Relaxed crystal structures

YTaN (R-3m), relaxed in r2SCAN:
{"group": "R-3m", "cell": {"a": 3.23, "c": 32.595}, "sites": [["Y", "6c", 0, 0, 0.2163], ["Ta", "6c", 0, 0, 0.37], ["N", "6c", 0, 0, 0.0714]]}

YTaN (P4/nmm), relaxed in r2SCAN:
{"group": "P4/nmm", "origin": 2, "cell": {"a": 3.513, "c": 7.931}, "sites": [["Y", "2c", 0.25, 0.25, 0.8505], ["N", "2c", 0.25, 0.25, 0.1561], ["Ta", "2c", 0.25, 0.25, 0.4188]]}

YTaN (P4/nmm), relaxed in r2SCAN:
{"group": "P4/nmm", "origin": 2, "cell": {"a": 3.429, "c": 105.051}, "sites": [["N", "2c", 0.25, 0.25, 0.0117], ["Y", "2c", 0.25, 0.25, 0.9883], ["Y", "2c", 0.25, 0.25, 0.0351], ["N", "2c", 0.25, 0.25, 0.9649], ["N", "2c", 0.25, 0.25, 0.0586], ["Y", "2c", 0.25, 0.25, 0.9415], ["Y", "2c", 0.25, 0.25, 0.0819], ["N", "2c", 0.25, 0.25, 0.918], ["N", "2c", 0.25, 0.25, 0.1054], ["Y", "2c", 0.25, 0.25, 0.8947], ["Y", "2c", 0.25, 0.25, 0.1287], ["N", "2c", 0.25, 0.25, 0.8712], ["N", "2c", 0.25, 0.25, 0.1523], ["Y", "2c", 0.25, 0.25, 0.848], ["Y", "2c", 0.25, 0.25, 0.1754], ["N", "2c", 0.25, 0.25, 0.8243], ["N", "2c", 0.25, 0.25, 0.1992], ["Y", "2c", 0.25, 0.25, 0.8012], ["Y", "2c", 0.25, 0.25, 0.2221], ["N", "2c", 0.25, 0.25, 0.7773], ["N", "2c", 0.25, 0.25, 0.2462], ["Y", "2c", 0.25, 0.25, 0.7545], ["Y", "2c", 0.25, 0.25, 0.2687], ["N", "2c", 0.25, 0.25, 0.7302], ["N", "2c", 0.25, 0.25, 0.2935], ["Y", "2c", 0.25, 0.25, 0.7078], ["Ta", "2c", 0.25, 0.25, 0.3133], ["Ta", "2c", 0.25, 0.25, 0.6731], ["Ta", "2c", 0.25, 0.25, 0.3423], ["Ta", "2c", 0.25, 0.25, 0.6425], ["Ta", "2c", 0.25, 0.25, 0.3724], ["Ta", "2c", 0.25, 0.25, 0.6125], ["Ta", "2c", 0.25, 0.25, 0.4025], ["Ta", "2c", 0.25, 0.25, 0.5825], ["Ta", "2c", 0.25, 0.25, 0.4324], ["Ta", "2c", 0.25, 0.25, 0.5525], ["Ta", "2c", 0.25, 0.25, 0.4625], ["Ta", "2c", 0.25, 0.25, 0.5225], ["Ta", "2c", 0.25, 0.25, 0.4925]]}

YTaN (Pmmn), relaxed in r2SCAN:
{"group": "Pmmn", "origin": 2, "cell": {"a": 3.425, "b": 4.829, "c": 75.223}, "sites": [["Y", "2a", 0.25, 0.25, 0.0116], ["N", "2b", 0.25, 0.75, 0.0116], ["Y", "2a", 0.25, 0.25, 0.9653], ["N", "2b", 0.25, 0.75, 0.9652], ["Y", "2a", 0.25, 0.25, 0.0578], ["N", "2b", 0.25, 0.75, 0.058], ["Y", "2a", 0.25, 0.25, 0.9191], ["N", "2b", 0.25, 0.75, 0.9188], ["Y", "2a", 0.25, 0.25, 0.104], ["N", "2b", 0.25, 0.75, 0.1043], ["Y", "2a", 0.25, 0.25, 0.8729], ["N", "2b", 0.25, 0.75, 0.8725], ["Y", "2a", 0.25, 0.25, 0.1502], ["N", "2b", 0.25, 0.75, 0.1507], ["Y", "2a", 0.25, 0.25, 0.8267], ["N", "2b", 0.25, 0.75, 0.8261], ["Y", "2a", 0.25, 0.25, 0.1963], ["N", "2b", 0.25, 0.75, 0.1971], ["Y", "2a", 0.25, 0.25, 0.7805], ["N", "2b", 0.25, 0.75, 0.7796], ["Y", "2a", 0.25, 0.25, 0.2423], ["N", "2b", 0.25, 0.75, 0.2437], ["Y", "2a", 0.25, 0.25, 0.7339], ["N", "2b", 0.25, 0.75, 0.7332], ["Y", "2a", 0.25, 0.25, 0.2876], ["N", "2b", 0.25, 0.75, 0.2896], ["Ta", "2b", 0.25, 0.75, 0.3156], ["Ta", "2b", 0.25, 0.75, 0.6755], ["Ta", "2a", 0.25, 0.25, 0.3516], ["Ta", "2a", 0.25, 0.25, 0.6499], ["Ta", "2b", 0.25, 0.75, 0.3808], ["Ta", "2b", 0.25, 0.75, 0.6192], ["Ta", "2a", 0.25, 0.25, 0.4106], ["Ta", "2a", 0.25, 0.25, 0.5894], ["Ta", "2b", 0.25, 0.75, 0.4403], ["Ta", "2b", 0.25, 0.75, 0.5596], ["Ta", "2a", 0.25, 0.25, 0.4702], ["Ta", "2a", 0.25, 0.25, 0.5298], ["Ta", "2b", 0.25, 0.75, 0.5001]]}

YTaN (Cmcm), relaxed in r2SCAN:
{"group": "Cmcm", "cell": {"a": 3.228, "b": 12.255, "c": 4.931}, "sites": [["Y", "4c", 0, 0.1793, 0.25], ["Ta", "4c", 0, 0.44, 0.25], ["N", "4c", 0, 0.8298, 0.25]]}

YTaN (Pmmn), no spin, relaxed in r2SCAN:
{"group": "Pmmn", "origin": 2, "cell": {"a": 3.425, "b": 4.825, "c": 40.896}, "sites": [["Y", "2a", 0.25, 0.25, 0.0212], ["N", "2b", 0.25, 0.75, 0.0214], ["Y", "2a", 0.25, 0.25, 0.9364], ["N", "2b", 0.25, 0.75, 0.9358], ["Y", "2a", 0.25, 0.25, 0.1058], ["N", "2b", 0.25, 0.75, 0.1069], ["Y", "2a", 0.25, 0.25, 0.8516], ["N", "2b", 0.25, 0.75, 0.8503], ["Y", "2a", 0.25, 0.25, 0.1902], ["N", "2b", 0.25, 0.75, 0.1926], ["Y", "2a", 0.25, 0.25, 0.7661], ["N", "2b", 0.25, 0.75, 0.7648], ["Y", "2a", 0.25, 0.25, 0.2735], ["N", "2b", 0.25, 0.75, 0.2771], ["Ta", "2b", 0.25, 0.75, 0.325], ["Ta", "2b", 0.25, 0.75, 0.6584], ["Ta", "2a", 0.25, 0.25, 0.3914], ["Ta", "2a", 0.25, 0.25, 0.6117], ["Ta", "2b", 0.25, 0.75, 0.4452], ["Ta", "2b", 0.25, 0.75, 0.5548], ["Ta", "2a", 0.25, 0.25, 0.4997]]}

YTaN (P4/nmm), relaxed in r2SCAN:
{"group": "P4/nmm", "origin": 2, "cell": {"a": 3.432, "c": 64.641}, "sites": [["Y", "2c", 0.25, 0.25, 0.019], ["Y", "2c", 0.25, 0.25, 0.0949], ["Y", "2c", 0.25, 0.25, 0.1708], ["Y", "2c", 0.25, 0.25, 0.2464], ["Y", "2c", 0.25, 0.25, 0.7156], ["Y", "2c", 0.25, 0.25, 0.7914], ["Y", "2c", 0.25, 0.25, 0.8672], ["Y", "2c", 0.25, 0.25, 0.943], ["Ta", "2c", 0.25, 0.25, 0.3187], ["Ta", "2c", 0.25, 0.25, 0.3658], ["Ta", "2c", 0.25, 0.25, 0.4147], ["Ta", "2c", 0.25, 0.25, 0.4635], ["Ta", "2c", 0.25, 0.25, 0.5121], ["Ta", "2c", 0.25, 0.25, 0.5609], ["Ta", "2c", 0.25, 0.25, 0.6096], ["Ta", "2c", 0.25, 0.25, 0.6592], ["N", "2c", 0.25, 0.25, 0.0571], ["N", "2c", 0.25, 0.25, 0.1333], ["N", "2c", 0.25, 0.25, 0.2097], ["N", "2c", 0.25, 0.25, 0.2866], ["N", "2c", 0.25, 0.25, 0.752], ["N", "2c", 0.25, 0.25, 0.8285], ["N", "2c", 0.25, 0.25, 0.9048], ["N", "2c", 0.25, 0.25, 0.981]]}
